Relaxed crystal structures

Zr2Ni21B6 (Fm-3m), relaxed in r2SCAN:
{"group": "Fm-3m", "cell": {"a": 10.497}, "sites": [["Ni", "4a", 0, 0, 0], ["Ni", "32f", 0.386, 0.386, 0.386], ["Ni", "48h", 0, 0.1695, 0.1695], ["Zr", "8c", 0.25, 0.25, 0.25], ["B", "24e", 0.2686, 0, 0]]}

Y2Ni21B6 (Fm-3m), relaxed in r2SCAN:
{"group": "Fm-3m", "cell": {"a": 10.584}, "sites": [["Ni", "4a", 0, 0, 0], ["Ni", "32f", 0.388, 0.388, 0.388], ["Ni", "48h", 0, 0.1681, 0.1681], ["Y", "8c", 0.25, 0.25, 0.25], ["B", "24e", 0.2704, 0, 0]]}

Ni21Sb2P6 (Fm-3m), relaxed in r2SCAN:
{"group": "Fm-3m", "cell": {"a": 11.018}, "sites": [["Ni", "4a", 0, 0, 0], ["Ni", "32f", 0.3825, 0.3825, 0.3825], ["Ni", "48h", 0, 0.174, 0.174], ["Sb", "8c", 0.25, 0.25, 0.25], ["P", "24e", 0.2622, 0, 0]]}

Ni21Pb2P6 (Fm-3m), no spin, relaxed in r2SCAN:
{"group": "Fm-3m", "cell": {"a": 11.064}, "sites": [["Ni", "4a", 0, 0, 0], ["Ni", "32f", 0.3857, 0.3857, 0.3857], ["Ni", "48h", 0, 0.1739, 0.1739], ["Pb", "8c", 0.25, 0.25, 0.25], ["P", "24e", 0.2613, 0, 0]]}

La2Ni21B6 (Fm-3m), relaxed in r2SCAN:
{"group": "Fm-3m", "cell": {"a": 10.674}, "sites": [["Ni", "4a", 0, 0, 0], ["Ni", "32f", 0.3887, 0.3887, 0.3887], ["Ni", "48h", 0, 0.1669, 0.1669], ["La", "8c", 0.25, 0.25, 0.25], ["B", "24e", 0.2705, 0, 0]]}

V2Ni21B6 (Fm-3m), no spin, relaxed in r2SCAN:
{"group": "Fm-3m", "cell": {"a": 10.341}, "sites": [["Ni", "4a", 0, 0, 0], ["Ni", "32f", 0.3813, 0.3813, 0.3813], ["Ni", "48h", 0, 0.1702, 0.1702], ["V", "8c", 0.25, 0.25, 0.25], ["B", "24e", 0.2693, 0, 0]]}

Nb2Ni21B6 (Fm-3m), no spin, relaxed in r2SCAN:
{"group": "Fm-3m", "cell": {"a": 10.431}, "sites": [["Ni", "4a", 0, 0, 0], ["Ni", "32f", 0.3841, 0.3841, 0.3841], ["Ni", "48h", 0, 0.1702, 0.1702], ["Nb", "8c", 0.25, 0.25, 0.25], ["B", "24e", 0.2676, 0, 0]]}

Hf2Ni21B6 (Fm-3m), relaxed in PBEsol:
{"group": "Fm-3m", "cell": {"a": 10.454}, "sites": [["Ni", "4a", 0, 0, 0], ["Ni", "32f", 0.3858, 0.3858, 0.3858], ["Ni", "48h", 0, 0.1697, 0.1697], ["Hf", "8c", 0.25, 0.25, 0.25], ["B", "24e", 0.2688, 0, 0]]}

Er2Ni21B6 (Fm-3m), relaxed in r2SCAN:
{"group": "Fm-3m", "cell": {"a": 10.55}, "sites": [["Er", "8c", 0.25, 0.25, 0.25], ["Ni", "4a", 0, 0, 0], ["Ni", "32f", 0.3874, 0.3874, 0.3874], ["Ni", "48h", 0, 0.1684, 0.1684], ["B", "24e", 0.2705, 0, 0]]}

Ce2Ni21B6 (Fm-3m), relaxed in r2SCAN:
{"group": "Fm-3m", "cell": {"a": 10.598}, "sites": [["Ce", "8c", 0.25, 0.25, 0.25], ["Ni", "4a", 0, 0, 0], ["Ni", "32f", 0.3867, 0.3867, 0.3867], ["Ni", "48h", 0, 0.1686, 0.1686], ["B", "24e", 0.2682, 0, 0]]}

Y2Ni21B6 (Fm-3m), no spin, relaxed in r2SCAN:
{"group": "Fm-3m", "cell": {"a": 10.583}, "sites": [["Ni", "4a", 0, 0, 0], ["Ni", "32f", 0.3881, 0.3881, 0.3881], ["Ni", "48h", 0, 0.1681, 0.1681], ["Y", "8c", 0.25, 0.25, 0.25], ["B", "24e", 0.2703, 0, 0]]}

Ti2Ni21B6 (Fm-3m), relaxed in r2SCAN:
{"group": "Fm-3m", "cell": {"a": 10.386}, "sites": [["Ti", "8c", 0.25, 0.25, 0.25], ["Ni", "4a", 0, 0, 0], ["Ni", "32f", 0.3829, 0.3829, 0.3829], ["Ni", "48h", 0, 0.1699, 0.1699], ["B", "24e", 0.2695, 0, 0]]}

Ti2Ni21B6 (Fm-3m), no spin, relaxed in r2SCAN:
{"group": "Fm-3m", "cell": {"a": 10.386}, "sites": [["Ti", "8c", 0.25, 0.25, 0.25], ["Ni", "4a", 0, 0, 0], ["Ni", "32f", 0.3829, 0.3829, 0.3829], ["Ni", "48h", 0, 0.1699, 0.1699], ["B", "24e", 0.2695, 0, 0]]}
